Relaxed structures from a DFT study of an adlayer of HCOO on Ni(111)

They can include metastable forms and reference structures, such as a clean host or a free molecule. Learned potentials proposed many of the starting structures, and made any amorphous part.

A slab (CHNi64O2, net moment 39.9 μB), relaxed in rev-vdW-DF2 with the first 32 atoms held:
68
Lattice="9.8909 0 0 -4.9455 8.5658 0 0 0 22.5" pbc="T T F"
Ni 0 0 6
Ni 2.473 0 6
Ni 4.946 0 6
Ni 7.418 0 6
Ni -1.236 2.141 6
Ni 1.236 2.141 6
Ni 3.709 2.141 6
Ni 6.182 2.141 6
Ni -2.473 4.283 6
Ni 0 4.283 6
Ni 2.473 4.283 6
Ni 4.946 4.283 6
Ni -3.709 6.424 6
Ni -1.236 6.424 6
Ni 1.236 6.424 6
Ni 3.709 6.424 6
Ni 0 1.428 8.019
Ni 2.473 1.428 8.019
Ni 4.946 1.428 8.019
Ni 7.418 1.428 8.019
Ni -1.236 3.569 8.019
Ni 1.236 3.569 8.019
Ni 3.709 3.569 8.019
Ni 6.182 3.569 8.019
Ni -2.473 5.71 8.019
Ni 0 5.71 8.019
Ni 2.473 5.71 8.019
Ni 4.946 5.71 8.019
Ni -3.709 7.852 8.019
Ni -1.236 7.852 8.019
Ni 1.236 7.852 8.019
Ni 3.709 7.852 8.019
Ni 1.24 0.717 10.023
Ni 3.71 0.713 10.026
Ni 6.186 0.711 10.028
Ni 8.661 0.713 10.026
Ni 0.004 2.869 10.047
Ni 2.477 2.869 10.047
Ni 4.948 2.854 10.025
Ni 7.423 2.854 10.025
Ni 6.186 4.996 10.023
Ni -2.468 7.132 10.024
Ni 0.004 7.133 10.022
Ni 2.476 7.133 10.022
Ni 4.948 7.133 10.024
Ni -1.216 4.987 10.055
Ni 1.24 4.984 10.068
Ni 3.696 4.987 10.055
Ni 4.948 0.003 12.023
Ni 7.422 0.003 12.024
Ni 1.239 2.107 11.998
Ni 3.726 2.122 12.015
Ni 6.185 2.135 12.025
Ni 8.644 2.123 12.014
Ni 4.968 4.28 12.014
Ni 7.401 4.281 12.014
Ni -3.707 6.426 12.023
Ni -1.245 6.443 12.015
Ni 3.721 6.441 12.015
Ni 1.238 6.457 12
Ni -4.943 8.56 12.024
Ni -2.471 8.56 12.023
Ni -0.022 4.282 12.149
Ni 2.501 4.279 12.15
O 0.105 4.265 14.086
O 2.375 4.266 14.088
C 1.239 4.261 14.649
H 1.238 4.249 15.755

A slab (C2H2Ni64O4, net moment 40.2 μB), relaxed in rev-vdW-DF2 with the first 32 atoms held:
72
Lattice="9.8909 0 0 -4.9455 8.5658 0 0 0 22.5" pbc="T T F"
Ni 0 0 6
Ni 2.473 0 6
Ni 4.946 0 6
Ni 7.418 0 6
Ni -1.236 2.141 6
Ni 1.236 2.141 6
Ni 3.709 2.141 6
Ni 6.182 2.141 6
Ni -2.473 4.283 6
Ni 0 4.283 6
Ni 2.473 4.283 6
Ni 4.946 4.283 6
Ni -3.709 6.424 6
Ni -1.236 6.424 6
Ni 1.236 6.424 6
Ni 3.709 6.424 6
Ni 0 1.428 8.019
Ni 2.473 1.428 8.019
Ni 4.946 1.428 8.019
Ni 7.418 1.428 8.019
Ni -1.236 3.569 8.019
Ni 1.236 3.569 8.019
Ni 3.709 3.569 8.019
Ni 6.182 3.569 8.019
Ni -2.473 5.71 8.019
Ni 0 5.71 8.019
Ni 2.473 5.71 8.019
Ni 4.946 5.71 8.019
Ni -3.709 7.852 8.019
Ni -1.236 7.852 8.019
Ni 1.236 7.852 8.019
Ni 3.709 7.852 8.019
Ni 1.244 0.709 10.014
Ni 6.174 0.699 10.037
Ni 8.659 0.715 10.017
Ni 2.489 2.842 10.047
Ni 4.935 2.843 10.042
Ni 0.007 2.871 10.044
Ni 7.42 2.851 10.012
Ni 1.226 4.987 10.038
Ni 3.71 4.994 10.018
Ni 6.188 4.991 10.014
Ni -2.453 7.126 10.044
Ni 2.468 7.132 10.017
Ni 4.953 7.135 10.019
Ni 3.723 0.714 10.064
Ni -1.22 5.001 10.057
Ni -0.014 7.146 10.081
Ni 1.227 2.118 11.999
Ni 8.652 2.123 12.006
Ni 6.211 2.151 11.987
Ni 2.491 4.297 11.999
Ni 4.951 4.296 12.006
Ni 7.394 4.263 11.988
Ni 1.276 6.422 11.994
Ni 3.719 6.426 12.018
Ni 6.155 6.42 12.008
Ni -2.504 8.56 11.991
Ni 2.506 8.56 12.008
Ni 4.943 8.559 12.016
Ni 4.98 0.001 12.136
Ni 3.699 2.16 12.142
Ni 0.019 4.256 12.138
Ni -1.264 6.415 12.135
O 5.042 0.196 14.071
O 3.74 2.055 14.08
O -0.032 4.351 14.077
O -1.331 6.211 14.069
C 4.399 1.127 14.637
C -0.693 5.277 14.635
H 4.418 1.136 15.743
H -0.714 5.266 15.741

A slab (C2H2Ni64O4, net moment 40.3 μB), relaxed in rev-vdW-DF2 with the first 32 atoms held:
72
Lattice="9.8909 0 0 -4.9455 8.5658 0 0 0 22.5" pbc="T T F"
Ni 0 0 6
Ni 2.473 0 6
Ni 4.946 0 6
Ni 7.418 0 6
Ni -1.236 2.141 6
Ni 1.236 2.141 6
Ni 3.709 2.141 6
Ni 6.182 2.141 6
Ni -2.473 4.283 6
Ni 0 4.283 6
Ni 2.473 4.283 6
Ni 4.946 4.283 6
Ni -3.709 6.424 6
Ni -1.236 6.424 6
Ni 1.236 6.424 6
Ni 3.709 6.424 6
Ni 0 1.428 8.019
Ni 2.473 1.428 8.019
Ni 4.946 1.428 8.019
Ni 7.418 1.428 8.019
Ni -1.236 3.569 8.019
Ni 1.236 3.569 8.019
Ni 3.709 3.569 8.019
Ni 6.182 3.569 8.019
Ni -2.473 5.71 8.019
Ni 0 5.71 8.019
Ni 2.473 5.71 8.019
Ni 4.946 5.71 8.019
Ni -3.709 7.852 8.019
Ni -1.236 7.852 8.019
Ni 1.236 7.852 8.019
Ni 3.709 7.852 8.019
Ni 1.239 0.707 10.017
Ni 3.715 0.713 10.017
Ni 6.184 0.707 10.017
Ni 8.66 0.713 10.017
Ni 2.478 2.855 10.015
Ni 7.423 2.855 10.015
Ni 1.232 4.987 10.036
Ni 6.177 4.987 10.036
Ni -2.458 7.122 10.045
Ni -0.007 7.128 10.039
Ni 2.487 7.122 10.045
Ni 4.938 7.128 10.039
Ni 0.003 2.872 10.051
Ni 4.949 2.873 10.051
Ni -1.224 5.001 10.061
Ni 3.722 5.001 10.061
Ni 0.006 0.015 12.006
Ni 2.469 0.016 12.008
Ni 4.951 0.015 12.007
Ni 7.414 0.016 12.008
Ni 1.248 2.12 12.009
Ni 3.707 2.124 12.01
Ni 6.193 2.119 12.009
Ni 8.652 2.124 12.01
Ni 2.471 4.258 11.985
Ni 7.416 4.258 11.984
Ni -3.704 6.439 11.983
Ni 1.242 6.438 11.984
Ni 0.015 4.258 12.148
Ni 4.961 4.258 12.148
Ni -1.246 6.444 12.145
Ni 3.699 6.444 12.145
O -0.01 4.39 14.089
O 4.944 4.395 14.088
O -1.203 6.322 14.086
O 3.751 6.328 14.086
C -0.605 5.358 14.649
C 4.352 5.365 14.649
H -0.603 5.361 15.755
H 4.362 5.373 15.755

A slab (C2H2Ni64O4, net moment 40.2 μB), relaxed in rev-vdW-DF2 with the first 32 atoms held:
72
Lattice="9.8909 0 0 -4.9455 8.5658 0 0 0 22.5" pbc="T T F"
Ni 0 0 6
Ni 2.473 0 6
Ni 4.946 0 6
Ni 7.418 0 6
Ni -1.236 2.141 6
Ni 1.236 2.141 6
Ni 3.709 2.141 6
Ni 6.182 2.141 6
Ni -2.473 4.283 6
Ni 0 4.283 6
Ni 2.473 4.283 6
Ni 4.946 4.283 6
Ni -3.709 6.424 6
Ni -1.236 6.424 6
Ni 1.236 6.424 6
Ni 3.709 6.424 6
Ni 0 1.428 8.019
Ni 2.473 1.428 8.019
Ni 4.946 1.428 8.019
Ni 7.418 1.428 8.019
Ni -1.236 3.569 8.019
Ni 1.236 3.569 8.019
Ni 3.709 3.569 8.019
Ni 6.182 3.569 8.019
Ni -2.473 5.71 8.019
Ni 0 5.71 8.019
Ni 2.473 5.71 8.019
Ni 4.946 5.71 8.019
Ni -3.709 7.852 8.019
Ni -1.236 7.852 8.019
Ni 1.236 7.852 8.019
Ni 3.709 7.852 8.019
Ni 6.17 0.703 10.049
Ni 8.663 0.715 10.014
Ni 2.464 2.841 10.04
Ni 4.944 2.85 10.017
Ni 7.424 2.848 10.013
Ni -1.22 4.987 10.039
Ni 1.225 4.988 10.039
Ni 3.709 4.992 10.018
Ni 6.19 4.995 10.017
Ni -2.473 7.149 10.03
Ni 0.004 7.149 10.037
Ni 2.476 7.134 10.018
Ni 4.952 7.142 10.018
Ni 1.258 0.724 10.086
Ni 3.711 0.7 10.064
Ni 0.016 2.854 10.062
Ni 8.629 2.128 11.993
Ni 3.729 2.164 11.995
Ni 6.189 2.156 12.008
Ni 2.504 4.301 11.992
Ni 4.949 4.285 12.018
Ni 7.396 4.276 12.006
Ni -1.246 6.407 11.971
Ni 1.263 6.427 11.997
Ni 3.716 6.421 12.019
Ni 6.163 6.401 12.002
Ni 2.495 8.56 12.008
Ni 4.922 8.55 12.008
Ni 4.981 0.002 12.144
Ni -0.016 4.307 12.131
Ni -2.483 8.532 12.13
Ni 1.24 2.146 12.151
O 1.194 2.321 14.088
O 0.024 4.264 14.073
O -2.339 8.318 14.054
O -0.081 8.541 14.082
C 0.614 3.298 14.643
C -1.215 8.402 14.629
H 0.623 3.312 15.749
H -1.223 8.346 15.734

A slab (C2H2Ni64O4, net moment 40.2 μB), relaxed in rev-vdW-DF2 with the first 32 atoms held:
72
Lattice="9.8909 0 0 -4.9455 8.5658 0 0 0 22.5" pbc="T T F"
Ni 0 0 6
Ni 2.473 0 6
Ni 4.946 0 6
Ni 7.418 0 6
Ni -1.236 2.141 6
Ni 1.236 2.141 6
Ni 3.709 2.141 6
Ni 6.182 2.141 6
Ni -2.473 4.283 6
Ni 0 4.283 6
Ni 2.473 4.283 6
Ni 4.946 4.283 6
Ni -3.709 6.424 6
Ni -1.236 6.424 6
Ni 1.236 6.424 6
Ni 3.709 6.424 6
Ni 0 1.428 8.019
Ni 2.473 1.428 8.019
Ni 4.946 1.428 8.019
Ni 7.418 1.428 8.019
Ni -1.236 3.569 8.019
Ni 1.236 3.569 8.019
Ni 3.709 3.569 8.019
Ni 6.182 3.569 8.019
Ni -2.473 5.71 8.019
Ni 0 5.71 8.019
Ni 2.473 5.71 8.019
Ni 4.946 5.71 8.019
Ni -3.709 7.852 8.019
Ni -1.236 7.852 8.019
Ni 1.236 7.852 8.019
Ni 3.709 7.852 8.019
Ni 1.244 0.709 10.014
Ni 3.713 0.728 10.047
Ni 6.187 0.711 10.015
Ni 8.658 0.714 10.018
Ni 4.939 2.845 10.039
Ni 0.005 2.855 10.011
Ni 7.423 2.873 10.047
Ni 1.253 4.984 10.044
Ni 3.702 4.988 10.04
Ni 6.195 4.984 10.038
Ni -2.452 7.131 10.04
Ni -0.011 7.123 10.043
Ni 2.473 7.135 10.016
Ni 4.956 7.129 10.015
Ni 2.487 2.858 10.064
Ni -1.238 5 10.058
Ni 2.457 0 11.999
Ni 1.214 2.119 11.993
Ni 6.199 2.118 11.999
Ni 8.665 2.117 12.008
Ni 0.011 4.26 11.985
Ni 4.954 4.293 11.982
Ni 1.255 6.44 11.999
Ni 3.717 6.444 12.006
Ni 6.16 6.441 11.992
Ni 0.027 8.563 11.997
Ni 2.485 8.564 12.016
Ni 4.942 8.562 12.016
Ni 3.725 2.121 12.145
Ni 2.468 4.299 12.147
Ni 7.412 4.263 12.144
Ni -1.223 6.439 12.14
O 3.686 2.237 14.084
O 2.533 4.193 14.09
O -2.429 4.377 14.089
O -1.271 6.331 14.08
C 3.116 3.217 14.648
C -1.849 5.356 14.646
H 3.13 3.221 15.754
H -1.847 5.362 15.752

A slab (C3H3Ni64O6, net moment 40.5 μB), relaxed in rev-vdW-DF2 with the first 32 atoms held:
76
Lattice="9.8909 0 0 -4.9455 8.5658 0 0 0 22.5" pbc="T T F"
Ni 0 0 6
Ni 2.473 0 6
Ni 4.946 0 6
Ni 7.418 0 6
Ni -1.236 2.141 6
Ni 1.236 2.141 6
Ni 3.709 2.141 6
Ni 6.182 2.141 6
Ni -2.473 4.283 6
Ni 0 4.283 6
Ni 2.473 4.283 6
Ni 4.946 4.283 6
Ni -3.709 6.424 6
Ni -1.236 6.424 6
Ni 1.236 6.424 6
Ni 3.709 6.424 6
Ni 0 1.428 8.019
Ni 2.473 1.428 8.019
Ni 4.946 1.428 8.019
Ni 7.418 1.428 8.019
Ni -1.236 3.569 8.019
Ni 1.236 3.569 8.019
Ni 3.709 3.569 8.019
Ni 6.182 3.569 8.019
Ni -2.473 5.71 8.019
Ni 0 5.71 8.019
Ni 2.473 5.71 8.019
Ni 4.946 5.71 8.019
Ni -3.709 7.852 8.019
Ni -1.236 7.852 8.019
Ni 1.236 7.852 8.019
Ni 3.709 7.852 8.019
Ni 1.243 0.726 10.029
Ni 3.727 0.702 10.03
Ni 8.652 0.726 10.025
Ni 2.466 2.843 10.034
Ni 4.968 2.852 10.025
Ni -1.24 4.979 10.024
Ni 1.235 4.994 10.008
Ni 3.718 4.988 10.007
Ni -2.481 7.128 10.029
Ni 2.481 7.141 10.008
Ni 4.965 7.128 10.035
Ni 0.005 7.151 10.035
Ni 6.179 0.725 10.057
Ni -0.003 2.838 10.058
Ni 7.424 2.852 10.124
Ni 6.204 4.993 10.057
Ni 3.703 2.156 11.967
Ni 0.031 4.3 11.983
Ni 2.482 4.299 11.998
Ni 4.918 4.295 11.982
Ni -1.211 6.422 11.966
Ni 1.256 6.407 12.001
Ni 3.692 6.417 12.001
Ni 2.482 8.53 11.983
Ni 4.941 8.545 11.967
Ni -2.468 8.562 11.979
Ni 1.275 2.143 12.13
Ni 6.152 2.149 12.132
Ni 8.668 2.104 12.135
Ni -2.442 4.304 12.135
Ni 6.164 6.446 12.129
Ni -0.005 8.532 12.13
O 4.959 0.035 14.074
O -1.045 1.875 14.059
O 1.209 2.126 14.073
O 5.867 2.113 14.058
O -2.334 4.566 14.06
O -3.674 6.396 14.072
C 5.391 1.091 14.627
C 0.079 1.974 14.627
C -2.98 5.492 14.628
H 5.341 1.121 15.732
H 0.079 1.917 15.732
H -2.932 5.521 15.733

A slab (C3H3Ni64O6, net moment 40.5 μB), relaxed in rev-vdW-DF2 with the first 32 atoms held:
76
Lattice="9.8909 0 0 -4.9455 8.5658 0 0 0 22.5" pbc="T T F"
Ni 0 0 6
Ni 2.473 0 6
Ni 4.946 0 6
Ni 7.418 0 6
Ni -1.236 2.141 6
Ni 1.236 2.141 6
Ni 3.709 2.141 6
Ni 6.182 2.141 6
Ni -2.473 4.283 6
Ni 0 4.283 6
Ni 2.473 4.283 6
Ni 4.946 4.283 6
Ni -3.709 6.424 6
Ni -1.236 6.424 6
Ni 1.236 6.424 6
Ni 3.709 6.424 6
Ni 0 1.428 8.019
Ni 2.473 1.428 8.019
Ni 4.946 1.428 8.019
Ni 7.418 1.428 8.019
Ni -1.236 3.569 8.019
Ni 1.236 3.569 8.019
Ni 3.709 3.569 8.019
Ni 6.182 3.569 8.019
Ni -2.473 5.71 8.019
Ni 0 5.71 8.019
Ni 2.473 5.71 8.019
Ni 4.946 5.71 8.019
Ni -3.709 7.852 8.019
Ni -1.236 7.852 8.019
Ni 1.236 7.852 8.019
Ni 3.709 7.852 8.019
Ni 1.25 0.723 10.05
Ni 3.702 0.709 10.028
Ni 8.653 0.708 10.03
Ni 4.958 2.839 10.042
Ni 7.413 2.845 10.033
Ni -1.217 4.98 10.033
Ni 1.242 4.984 10.047
Ni 3.695 4.98 10.035
Ni 6.187 4.994 10.008
Ni -2.468 7.15 10.034
Ni 0.006 7.136 10
Ni 4.95 7.134 10.005
Ni 2.478 7.154 10.035
Ni 6.197 0.719 10.055
Ni 0.017 2.857 10.072
Ni 2.461 2.861 10.075
Ni 3.725 2.14 11.984
Ni 8.65 2.144 11.977
Ni 4.96 4.296 11.994
Ni 7.405 4.296 11.99
Ni -1.237 6.419 11.983
Ni 1.234 6.446 11.967
Ni 3.735 6.42 11.989
Ni 6.18 6.407 11.997
Ni 4.944 8.533 11.973
Ni 0.001 8.551 11.973
Ni 1.226 2.102 12.139
Ni 6.175 2.156 12.144
Ni -0.023 4.305 12.127
Ni 2.499 4.301 12.134
Ni -2.447 8.527 12.121
Ni 2.491 8.547 12.142
O 7.394 0.088 14.087
O 1.167 1.821 14.081
O 6.239 2.045 14.085
O 0.095 4.539 14.052
O 2.367 4.509 14.063
O -2.431 8.565 14.067
C 1.829 0.897 14.637
C 6.819 1.069 14.646
C 1.228 4.556 14.616
H 1.806 0.87 15.743
H 1.224 4.631 15.72
H 6.824 1.074 15.753

A slab (C3H3Ni64O6, net moment 40.5 μB), relaxed in rev-vdW-DF2 with the first 32 atoms held:
76
Lattice="9.8909 0 0 -4.9455 8.5658 0 0 0 22.5" pbc="T T F"
Ni 0 0 6
Ni 2.473 0 6
Ni 4.946 0 6
Ni 7.418 0 6
Ni -1.236 2.141 6
Ni 1.236 2.141 6
Ni 3.709 2.141 6
Ni 6.182 2.141 6
Ni -2.473 4.283 6
Ni 0 4.283 6
Ni 2.473 4.283 6
Ni 4.946 4.283 6
Ni -3.709 6.424 6
Ni -1.236 6.424 6
Ni 1.236 6.424 6
Ni 3.709 6.424 6
Ni 0 1.428 8.019
Ni 2.473 1.428 8.019
Ni 4.946 1.428 8.019
Ni 7.418 1.428 8.019
Ni -1.236 3.569 8.019
Ni 1.236 3.569 8.019
Ni 3.709 3.569 8.019
Ni 6.182 3.569 8.019
Ni -2.473 5.71 8.019
Ni 0 5.71 8.019
Ni 2.473 5.71 8.019
Ni 4.946 5.71 8.019
Ni -3.709 7.852 8.019
Ni -1.236 7.852 8.019
Ni 1.236 7.852 8.019
Ni 3.709 7.852 8.019
Ni 1.254 0.72 10.048
Ni 3.706 0.704 10.029
Ni 8.652 0.7 10.023
Ni 0.017 2.841 10.032
Ni 4.957 2.838 10.038
Ni 7.41 2.844 10.032
Ni -1.229 4.989 10.006
Ni 3.702 4.983 10.027
Ni 6.186 4.996 10.008
Ni 0.02 7.127 10.035
Ni 4.946 7.133 10.005
Ni -2.465 7.156 10.039
Ni 6.196 0.715 10.055
Ni 2.463 2.863 10.069
Ni 1.254 4.999 10.052
Ni 2.46 7.145 10.074
Ni 3.725 2.135 11.978
Ni -1.234 2.153 11.969
Ni -2.469 4.293 11.998
Ni -0.027 4.276 11.979
Ni 4.973 4.295 11.99
Ni -1.249 6.4 11.991
Ni 3.751 6.418 11.982
Ni 6.187 6.408 12
Ni 4.954 8.538 11.97
Ni -0.002 8.557 11.975
Ni 1.214 2.135 12.127
Ni 6.176 2.158 12.14
Ni 2.511 4.281 12.123
Ni 1.214 6.417 12.126
Ni -2.452 8.538 12.136
Ni 2.508 8.563 12.128
O 2.47 0.098 14.077
O 7.553 0.207 14.064
O 1.126 1.927 14.062
O 6.215 2.04 14.08
O 2.589 4.477 14.058
O 1.139 6.221 14.059
C 1.787 1.01 14.631
C 6.898 1.128 14.634
C 1.866 5.35 14.621
H 1.765 1.001 15.738
H 6.927 1.141 15.74
H 1.87 5.353 15.727

A slab (C3H3Ni64O6, net moment 40.5 μB), relaxed in rev-vdW-DF2 with the first 32 atoms held:
76
Lattice="9.8909 0 0 -4.9455 8.5658 0 0 0 22.5" pbc="T T F"
Ni 0 0 6
Ni 2.473 0 6
Ni 4.946 0 6
Ni 7.418 0 6
Ni -1.236 2.141 6
Ni 1.236 2.141 6
Ni 3.709 2.141 6
Ni 6.182 2.141 6
Ni -2.473 4.283 6
Ni 0 4.283 6
Ni 2.473 4.283 6
Ni 4.946 4.283 6
Ni -3.709 6.424 6
Ni -1.236 6.424 6
Ni 1.236 6.424 6
Ni 3.709 6.424 6
Ni 0 1.428 8.019
Ni 2.473 1.428 8.019
Ni 4.946 1.428 8.019
Ni 7.418 1.428 8.019
Ni -1.236 3.569 8.019
Ni 1.236 3.569 8.019
Ni 3.709 3.569 8.019
Ni 6.182 3.569 8.019
Ni -2.473 5.71 8.019
Ni 0 5.71 8.019
Ni 2.473 5.71 8.019
Ni 4.946 5.71 8.019
Ni -3.709 7.852 8.019
Ni -1.236 7.852 8.019
Ni 1.236 7.852 8.019
Ni 3.709 7.852 8.019
Ni 1.23 0.706 10.029
Ni 6.175 0.701 10.029
Ni 8.669 0.715 10.047
Ni 2.48 2.839 10.03
Ni 4.936 2.845 10.031
Ni 7.432 2.84 10.035
Ni -1.215 4.987 10.04
Ni 1.229 4.994 10.046
Ni 3.714 4.995 10.002
Ni 6.192 4.99 10.011
Ni -2.457 7.132 10.008
Ni 2.469 7.127 10.028
Ni 4.951 7.155 10.039
Ni 3.723 0.714 10.054
Ni -0.011 2.861 10.071
Ni 0.022 7.146 10.077
Ni 1.246 2.133 11.979
Ni 6.176 2.156 11.974
Ni 2.504 4.279 11.965
Ni 4.961 4.295 11.996
Ni 7.401 4.291 11.999
Ni -3.694 6.402 12.002
Ni -1.258 6.42 11.993
Ni 3.74 6.406 11.988
Ni -2.477 8.541 11.977
Ni 2.471 8.552 11.964
Ni 4.944 0 12.146
Ni 8.623 2.129 12.125
Ni 3.697 2.164 12.126
Ni 0.001 4.279 12.138
Ni 1.276 6.417 12.114
Ni -4.924 8.537 12.136
O 1.446 6.238 14.041
O -0.021 0.086 14.078
O 4.861 0.157 14.087
O 8.487 1.885 14.05
O 3.701 2.107 14.071
O 0.14 4.384 14.078
C 9.154 0.977 14.625
C 4.278 1.133 14.64
C 0.823 5.301 14.621
H 9.104 0.956 15.73
H 4.271 1.139 15.747
H 0.885 5.28 15.725

A slab (C4H4Ni64O8, net moment 40.7 μB), relaxed in rev-vdW-DF2 with the first 32 atoms held:
80
Lattice="9.8909 0 0 -4.9455 8.5658 0 0 0 22.5" pbc="T T F"
Ni 0 0 6
Ni 2.473 0 6
Ni 4.946 0 6
Ni 7.418 0 6
Ni -1.236 2.141 6
Ni 1.236 2.141 6
Ni 3.709 2.141 6
Ni 6.182 2.141 6
Ni -2.473 4.283 6
Ni 0 4.283 6
Ni 2.473 4.283 6
Ni 4.946 4.283 6
Ni -3.709 6.424 6
Ni -1.236 6.424 6
Ni 1.236 6.424 6
Ni 3.709 6.424 6
Ni 0 1.428 8.019
Ni 2.473 1.428 8.019
Ni 4.946 1.428 8.019
Ni 7.418 1.428 8.019
Ni -1.236 3.569 8.019
Ni 1.236 3.569 8.019
Ni 3.709 3.569 8.019
Ni 6.182 3.569 8.019
Ni -2.473 5.71 8.019
Ni 0 5.71 8.019
Ni 2.473 5.71 8.019
Ni 4.946 5.71 8.019
Ni -3.709 7.852 8.019
Ni -1.236 7.852 8.019
Ni 1.236 7.852 8.019
Ni 3.709 7.852 8.019
Ni 1.255 0.717 10.042
Ni 3.708 0.699 10.017
Ni 6.2 0.717 10.043
Ni 8.654 0.7 10.016
Ni 0.015 2.841 10.025
Ni 4.96 2.84 10.025
Ni -1.237 4.982 10.017
Ni 1.255 5 10.043
Ni 3.708 4.982 10.016
Ni 6.2 5 10.042
Ni 0.015 7.123 10.025
Ni 4.96 7.123 10.025
Ni 2.463 2.863 10.063
Ni 7.408 2.863 10.062
Ni -2.483 7.145 10.063
Ni 2.463 7.146 10.062
Ni -1.221 2.134 11.964
Ni 3.724 2.133 11.965
Ni 0.008 4.27 11.962
Ni 4.952 4.269 11.961
Ni -1.221 6.416 11.965
Ni 3.724 6.416 11.964
Ni -4.938 8.553 11.961
Ni 0.007 8.553 11.962
Ni 1.22 2.133 12.12
Ni 6.165 2.133 12.12
Ni -2.435 4.277 12.117
Ni 2.51 4.277 12.117
Ni 1.22 6.417 12.12
Ni 6.165 6.415 12.119
Ni -2.435 8.558 12.117
Ni 2.511 8.56 12.116
O 2.599 0.196 14.054
O 7.561 0.209 14.052
O 1.128 1.923 14.055
O 6.081 1.929 14.055
O -2.344 4.485 14.053
O 2.611 4.491 14.053
O 1.139 6.217 14.055
O 6.067 6.204 14.053
C 1.863 1.058 14.617
C 6.825 1.071 14.616
C -3.085 5.343 14.616
C 1.88 5.357 14.617
H 1.861 1.056 15.723
H 6.834 1.076 15.722
H 6.805 5.343 15.722
H 1.89 5.365 15.723

A slab (C4H4Ni64O8, net moment 40.7 μB), relaxed in rev-vdW-DF2 with the first 32 atoms held:
80
Lattice="9.8909 0 0 -4.9455 8.5658 0 0 0 22.5" pbc="T T F"
Ni 0 0 6
Ni 2.473 0 6
Ni 4.946 0 6
Ni 7.418 0 6
Ni -1.236 2.141 6
Ni 1.236 2.141 6
Ni 3.709 2.141 6
Ni 6.182 2.141 6
Ni -2.473 4.283 6
Ni 0 4.283 6
Ni 2.473 4.283 6
Ni 4.946 4.283 6
Ni -3.709 6.424 6
Ni -1.236 6.424 6
Ni 1.236 6.424 6
Ni 3.709 6.424 6
Ni 0 1.428 8.019
Ni 2.473 1.428 8.019
Ni 4.946 1.428 8.019
Ni 7.418 1.428 8.019
Ni -1.236 3.569 8.019
Ni 1.236 3.569 8.019
Ni 3.709 3.569 8.019
Ni 6.182 3.569 8.019
Ni -2.473 5.71 8.019
Ni 0 5.71 8.019
Ni 2.473 5.71 8.019
Ni 4.946 5.71 8.019
Ni -3.709 7.852 8.019
Ni -1.236 7.852 8.019
Ni 1.236 7.852 8.019
Ni 3.709 7.852 8.019
Ni 1.229 0.704 10.022
Ni 3.726 0.711 10.041
Ni 6.175 0.704 10.022
Ni 8.671 0.711 10.04
Ni 2.48 2.839 10.021
Ni 7.425 2.84 10.021
Ni -1.216 4.987 10.023
Ni 1.234 4.993 10.04
Ni 3.729 4.987 10.022
Ni 6.18 4.993 10.041
Ni -2.465 7.122 10.02
Ni 2.481 7.122 10.019
Ni -0.013 2.862 10.065
Ni 4.933 2.863 10.065
Ni 0.027 7.146 10.065
Ni 4.973 7.146 10.064
Ni 1.235 2.134 11.97
Ni 6.181 2.135 11.97
Ni -2.457 4.268 11.957
Ni 2.489 4.267 11.956
Ni -1.22 6.419 11.97
Ni 3.726 6.42 11.969
Ni -2.474 8.551 11.954
Ni 2.471 8.551 11.954
Ni 3.678 2.132 12.108
Ni 8.623 2.133 12.108
Ni 0.009 4.277 12.133
Ni 4.954 4.278 12.132
Ni -3.661 6.414 12.107
Ni 1.284 6.414 12.107
Ni -4.938 8.56 12.136
Ni 0.008 8.559 12.135
O 3.498 1.945 14.036
O 8.439 1.947 14.035
O -3.477 6.228 14.035
O 1.48 6.223 14.034
O 4.857 0.129 14.078
O 9.797 0.13 14.078
O 0.115 4.411 14.075
O 5.04 4.423 14.075
C 4.148 1.028 14.618
C 9.087 1.03 14.617
C 0.828 5.307 14.615
C 5.753 5.319 14.616
H 4.087 1.008 15.723
H 9.025 1.01 15.722
H 0.891 5.285 15.72
H 5.805 5.304 15.722

A slab (C4H4Ni64O8, net moment 40.7 μB), relaxed in rev-vdW-DF2 with the first 32 atoms held:
80
Lattice="9.8909 0 0 -4.9455 8.5658 0 0 0 22.5" pbc="T T F"
Ni 0 0 6
Ni 2.473 0 6
Ni 4.946 0 6
Ni 7.418 0 6
Ni -1.236 2.141 6
Ni 1.236 2.141 6
Ni 3.709 2.141 6
Ni 6.182 2.141 6
Ni -2.473 4.283 6
Ni 0 4.283 6
Ni 2.473 4.283 6
Ni 4.946 4.283 6
Ni -3.709 6.424 6
Ni -1.236 6.424 6
Ni 1.236 6.424 6
Ni 3.709 6.424 6
Ni 0 1.428 8.019
Ni 2.473 1.428 8.019
Ni 4.946 1.428 8.019
Ni 7.418 1.428 8.019
Ni -1.236 3.569 8.019
Ni 1.236 3.569 8.019
Ni 3.709 3.569 8.019
Ni 6.182 3.569 8.019
Ni -2.473 5.71 8.019
Ni 0 5.71 8.019
Ni 2.473 5.71 8.019
Ni 4.946 5.71 8.019
Ni -3.709 7.852 8.019
Ni -1.236 7.852 8.019
Ni 1.236 7.852 8.019
Ni 3.709 7.852 8.019
Ni 1.244 0.727 10.015
Ni 3.723 0.701 10.013
Ni 8.649 0.722 10.019
Ni 4.966 2.852 10.015
Ni -1.231 4.979 10.019
Ni 1.249 5 10.05
Ni 3.709 4.98 10.014
Ni 6.206 4.994 10.048
Ni -2.475 7.125 10.021
Ni 2.465 7.133 10.025
Ni 4.963 7.124 10.022
Ni 6.176 0.724 10.053
Ni -0.001 2.84 10.053
Ni 2.46 2.862 10.055
Ni 7.425 2.852 10.118
Ni 0.023 7.141 10.066
Ni 3.709 2.138 11.944
Ni 0.015 4.277 11.967
Ni 4.953 4.289 11.962
Ni -1.227 6.421 11.961
Ni 3.721 6.434 11.959
Ni 2.479 8.548 11.975
Ni 4.941 8.543 11.951
Ni -2.476 8.554 11.965
Ni 1.263 2.114 12.116
Ni 8.663 2.102 12.133
Ni 6.161 2.152 12.126
Ni -2.437 4.303 12.13
Ni 2.516 4.276 12.109
Ni 1.245 6.419 12.142
Ni 6.169 6.444 12.123
Ni -0.028 8.557 12.113
O 4.734 0.182 14.037
O 5.847 2.158 14.046
O 2.686 4.448 14.042
O 8.819 1.847 14.056
O 1.194 1.926 14.051
O -2.298 4.589 14.053
O 1.357 6.287 14.083
O 6.204 6.384 14.069
C 5.231 1.202 14.6
C 0.063 1.828 14.612
C 2.053 5.378 14.623
C -2.964 5.5 14.622
H 5.11 1.265 15.698
H 0.07 1.71 15.713
H 2.117 5.399 15.728
H -2.908 5.534 15.727
